Relaxed point defects in UO2Br2 (Pnma)

Each is one defect in a periodic cell, named by the atoms that it adds and removes. Nearby atoms may have rearranged, and its site needn't be the most stable one. Unless it was free, the lattice is the bulk crystal's, which may come from another functional.

N in place of one O atom (Br24NO23U12, charge +1), relaxed in r2SCAN:
60
Lattice="-5.9314 0 8.9124 -5.9314 8.9302 0 -5.9314 -8.9302 -8.9124" pbc="T T T"
Br -10.689 -0.587 -7.852
O -6.831 -6.736 -6.955
Br -7.74 -0.841 -5.68
Br -7.744 -4.028 -5.57
Br -13.652 -0.544 -5.547
U -8.367 1.834 -5.344
U -8.464 -6.742 -5.156
O -10.721 -2.363 -4.964
O -7.1 1.878 -4.102
O -7.139 -6.731 -3.989
Br -9.652 4.153 -3.866
U -9.391 -2.322 -3.805
Br -10.093 0.486 -3.458
Br -10.008 -5.039 -3.29
O -8.014 -2.222 -2.553
O -13.906 -2.232 -2.493
O -2.135 -2.068 -2.448
O -10.943 -2.28 -1.976
O -5.085 -2.072 -1.992
Br -6.654 -4.888 -1.317
Br -12.956 0.502 -1.175
Br -13.051 -4.99 -1.07
Br -7.221 0.59 -1.069
Br -7.113 3.966 -1.121
U -6.502 -2.117 -0.776
U -12.269 -2.254 -0.683
U -6.371 6.722 -0.654
O -10.138 -6.714 -0.528
O -4.223 2.227 -0.491
O -10.027 2.342 -0.324
O -7.85 -2.245 0.362
O -13.586 -2.234 0.489
O -7.696 6.712 0.514
U -11.432 -6.72 0.671
U -11.448 2.112 0.714
U -5.519 2.258 0.703
Br -10.6 -0.602 1.038
Br -4.828 -0.598 1.035
Br -4.764 4.972 1.099
Br -10.685 -3.984 1.156
N -12.853 2.028 1.894
Br -11.542 4.997 1.915
O -6.852 2.268 1.979
O -15.722 2.02 2.383
O -3.891 2.181 2.49
O -9.828 2.26 2.575
Br -7.886 5.067 3.218
Br -13.535 4.79 3.387
Br -7.691 -0.477 3.455
U -8.463 2.363 3.793
O -10.673 -1.901 3.999
O -10.688 6.839 4.043
O -7.132 2.398 4.949
U -9.405 -1.871 5.224
U -9.338 6.777 5.181
Br -4.127 0.568 5.603
Br -10.101 4.025 5.554
Br -10.068 0.76 5.688
O -10.976 6.726 6.974
Br -7.117 0.547 7.829

N in place of one O atom (Br24NO23U12, charge +3), loosely relaxed in r2SCAN:
60
Lattice="-5.9314 0 8.9124 -5.9314 8.9302 0 -5.9314 -8.9302 -8.9124" pbc="T T T"
Br -10.67 -0.591 -7.771
O -6.791 -6.809 -7.053
Br -7.717 -0.83 -5.833
Br -7.599 -4.028 -5.582
U -8.324 -6.725 -5.257
U -8.298 1.813 -5.32
O -10.605 -2.435 -5.022
O -6.952 -6.79 -4.141
O -6.989 1.816 -4.128
U -9.295 -2.384 -3.848
U -3.543 -1.812 -3.566
Br -10.018 0.392 -3.459
Br -9.907 -5.193 -3.378
Br -4.43 -4.75 -3.218
O -13.853 -2.526 -2.589
O -7.98 -2.254 -2.551
Br -15.162 0.456 -2.556
O -2.151 -2.014 -2.391
O -10.951 -2.572 -2.104
O -5.089 -1.946 -1.784
Br -6.48 -4.933 -1.722
Br -13.044 -5.281 -1.166
Br -13.05 0.284 -1.245
Br -7.107 4.013 -1.151
Br -7.261 0.679 -1.073
U -12.297 -2.669 -0.843
U -6.318 6.703 -0.661
U -6.537 -1.971 -0.636
O -4.23 2.318 -0.476
O -9.888 -6.68 -0.386
O -9.958 2.719 -0.221
O -13.594 -2.543 0.347
Br -10.937 -0.311 0.307
O -7.989 -2.128 0.36
O -7.652 6.813 0.49
U -11.294 -6.792 0.682
U -5.539 2.339 0.704
U -11.37 2.581 0.838
Br -10.661 -3.945 1.09
Br -4.913 -0.413 1.15
Br -4.772 5.013 1.155
Br -11.309 5.281 1.496
N -12.836 2.319 1.907
O -6.886 2.304 1.975
O -15.698 2.038 2.471
O -3.817 2.235 2.491
O -9.868 2.221 2.582
Br -7.901 5.03 3.205
Br -7.864 8.349 3.327
Br -7.868 -0.544 3.371
U -8.45 2.298 3.773
Br -8.355 -4.212 4.066
O -10.803 -1.815 4.183
O -10.754 7.006 4.16
O -7.085 2.333 4.889
U -9.347 6.617 5.158
Br -10.254 3.985 5.405
Br -9.929 0.831 5.847
O -10.879 6.634 7.003
Br -6.686 0.512 7.559

N in place of one O atom (Br24NO23U12, atomic moments summing to 0.8 μB), loosely relaxed in r2SCAN:
60
Lattice="-5.9314 0 8.9124 -5.9314 8.9302 0 -5.9314 -8.9302 -8.9124" pbc="T T T"
Br -10.67 -0.563 -7.853
O -6.823 -6.717 -6.952
Br -7.707 -3.99 -5.556
Br -7.705 -0.709 -5.626
Br -13.654 -0.542 -5.553
U -8.475 -6.721 -5.162
O -10.654 -2.277 -4.983
O -7.111 2.032 -4.062
O -7.165 -6.733 -3.98
U -9.345 -2.262 -3.8
Br -9.949 4.021 -3.588
Br -10.074 -5.015 -3.368
Br -10.067 0.515 -3.419
O -13.927 -2.244 -2.496
O -7.997 -2.217 -2.53
O -2.103 -2.137 -2.448
O -10.947 -2.255 -1.987
O -5.035 -2.204 -1.929
Br -6.924 -4.962 -1.349
Br -13.022 0.497 -1.171
Br -13.054 -4.986 -1.07
Br -7.185 0.543 -1.063
Br -7.138 3.952 -1.122
U -12.26 -2.226 -0.682
U -6.43 -2.217 -0.701
U -6.362 6.705 -0.656
O -10.145 -6.704 -0.541
O -4.247 2.23 -0.518
O -10.106 2.372 -0.405
O -7.794 -2.262 0.417
O -13.564 -2.222 0.507
O -7.672 6.695 0.528
U -11.426 -6.705 0.672
U -11.486 2.209 0.698
U -5.541 2.239 0.681
Br -10.619 -0.562 1.025
Br -10.665 -3.962 1.125
Br -4.791 -0.531 1.078
Br -4.754 4.979 1.092
Br -11.128 5.047 1.474
N -12.857 2.168 1.923
O -6.856 2.246 1.977
O -15.729 2.107 2.403
O -3.881 2.217 2.473
O -9.821 2.242 2.553
Br -7.783 5.026 3.311
Br -7.694 -0.511 3.43
Br -7.727 -3.976 3.519
U -14.305 2.01 3.605
U -8.482 2.292 3.799
O -10.643 -2.047 3.984
O -10.663 6.758 3.991
O -7.17 2.306 4.977
U -9.364 -2.038 5.196
U -9.337 6.729 5.156
Br -4.16 0.545 5.554
Br -10.087 0.634 5.641
Br -10.115 3.977 5.551
O -10.974 6.708 6.963
Br -7.127 0.532 7.843

N in place of one O atom (Br24NO23U12, charge +2, atomic moments summing to 0.8 μB), loosely relaxed in r2SCAN:
60
Lattice="-5.9314 0 8.9124 -5.9314 8.9302 0 -5.9314 -8.9302 -8.9124" pbc="T T T"
Br -10.761 -0.506 -8.042
O -6.799 -6.593 -6.894
Br -8.147 -0.845 -6.04
Br -13.662 -0.508 -5.604
Br -7.72 -3.986 -5.487
U -8.471 -6.719 -5.107
O -10.787 -2.347 -4.924
O -7 1.687 -4.207
O -7.15 -6.724 -3.938
Br -9.621 4.182 -3.923
U -9.421 -2.302 -3.807
Br -10.035 0.528 -3.439
Br -10.044 -8.392 -3.267
Br -10.054 -5.029 -3.307
O -8.01 -2.187 -2.595
O -13.88 -2.247 -2.548
O -2.108 -2.106 -2.467
O -10.922 -2.245 -1.972
O -5.065 -2.135 -1.953
Br -6.787 -4.907 -1.282
Br -12.951 0.513 -1.215
Br -7.055 3.809 -1.236
Br -13.042 -5.001 -1.069
Br -7.162 0.555 -1.076
U -6.514 -2.156 -0.768
U -12.289 -2.208 -0.726
U -6.4 6.478 -0.739
O -10.114 -6.505 -0.462
O -4.136 2.214 -0.411
O -10.02 2.412 -0.341
O -13.654 -2.239 0.389
O -7.864 -2.241 0.369
O -7.722 6.492 0.429
U -11.439 2.142 0.689
U -5.475 2.194 0.734
U -11.395 -6.486 0.751
Br -10.637 -0.565 1.028
Br -4.817 -0.619 1.055
Br -4.767 4.979 1.093
Br -10.716 -3.824 1.251
N -12.864 2.031 1.848
Br -11.49 4.988 1.882
O -6.842 2.222 1.968
O -15.726 2.077 2.395
O -3.89 2.202 2.528
O -9.819 2.23 2.59
Br -7.85 5.056 3.211
Br -7.738 -0.51 3.433
Br -13.472 4.777 3.358
U -14.263 1.827 3.537
U -8.436 2.345 3.786
O -10.672 6.838 4.002
O -10.771 -1.732 4.112
O -7.085 2.384 4.919
U -9.314 6.763 5.126
U -9.429 -1.848 5.255
Br -10.083 4.005 5.502
Br -9.779 0.773 5.949
O -10.99 6.591 6.923
Br -6.997 0.46 8.053
